Relaxed surfaces of VP (P63/mmc)

Miller indices refer to the conventional cell with roughly a = 3.2 Å, c = 6.2 Å. A slab's termination, or an adsorbate's site, needn't be the most stable one. Unless it was free, the lattice is the bulk crystal's, which may come from another functional.

A (10-10) slab (8 P and 8 V atoms), relaxed in RPBE:
16
Lattice="3.1629 0 0 0 6.2846 0 0 0 24.6117" pbc="T T F"
P 0 4.713 7.256
V 1.581 3.227 8.297
V 1.581 6.2 8.297
P 0 1.571 9.031
P 1.581 4.713 10.065
V 0 0.023 10.937
V 0 3.12 10.937
P 1.581 1.571 11.862
P 0 4.713 12.75
V 1.581 3.165 13.675
V 1.581 6.262 13.675
P 0 1.571 14.547
P 1.581 4.713 15.581
V 0 0.084 16.315
V 0 3.058 16.315
P 1.581 1.571 17.356

A (10-10) slab with CO added as an adsorbate (1 C, 1 O, 16 P and 16 V atoms), relaxed in RPBE with the first 22 atoms held:
34
Lattice="-6.3259 0 0 -3.1629 -6.2846 0 0 0 24.6117" pbc="T T F"
P -6.326 -1.571 6.006
P -3.163 -1.571 6.006
V -4.744 -3.058 7.047
V -1.581 -3.058 7.047
V -4.744 -0.084 7.047
V -1.581 -0.084 7.047
P -6.326 -4.713 7.781
P -3.163 -4.713 7.781
P -4.744 -1.571 8.815
P -1.581 -1.571 8.815
V -6.326 -6.262 9.687
V -3.163 -6.262 9.687
V -6.326 -3.165 9.687
V -3.163 -3.165 9.687
P -7.907 -4.713 10.612
P -4.744 -4.713 10.612
P -6.326 -1.571 11.5
P -3.163 -1.571 11.5
V -4.744 -3.12 12.425
V -1.581 -3.12 12.425
V -4.744 -0.023 12.425
V -1.581 -0.023 12.425
P -6.326 -4.713 13.302
P -3.163 -4.706 13.293
P -4.719 -1.577 14.309
P -1.607 -1.577 14.309
V -3.163 -3.244 15.05
V -6.326 -6.179 15.061
V -6.326 -3.193 15.075
V 0 -0.001 15.194
P -7.908 -4.69 16.069
P -4.745 -4.691 16.069
C -6.326 -0.756 17.057
O -6.327 -1.14 18.15

A (10-10) slab with CO added as an adsorbate (1 C, 1 O, 16 P and 16 V atoms), relaxed in RPBE with the first 22 atoms held:
34
Lattice="-6.3259 0 0 -3.1629 -6.2846 0 0 0 24.6117" pbc="T T F"
P -6.326 -1.571 6.006
P -3.163 -1.571 6.006
V -4.744 -3.058 7.047
V -1.581 -3.058 7.047
V -4.744 -0.084 7.047
V -1.581 -0.084 7.047
P -6.326 -4.713 7.781
P -3.163 -4.713 7.781
P -4.744 -1.571 8.815
P -1.581 -1.571 8.815
V -6.326 -6.262 9.687
V -3.163 -6.262 9.687
V -6.326 -3.165 9.687
V -3.163 -3.165 9.687
P -7.907 -4.713 10.612
P -4.744 -4.713 10.612
P -6.326 -1.571 11.5
P -3.163 -1.571 11.5
V -4.744 -3.12 12.425
V -1.581 -3.12 12.425
V -4.744 -0.023 12.425
V -1.581 -0.023 12.425
P -6.326 -4.705 13.308
P -3.163 -4.722 13.308
P -4.71 -1.571 14.281
P -1.613 -1.571 14.281
V -6.326 -6.181 15.035
V -3.163 -3.246 15.035
V -3.163 -6.281 15.208
V -6.326 -3.145 15.208
P -7.907 -4.713 16.088
P -4.744 -4.714 16.088
C -6.308 -1.571 16.841
O -6.288 -1.571 18.01
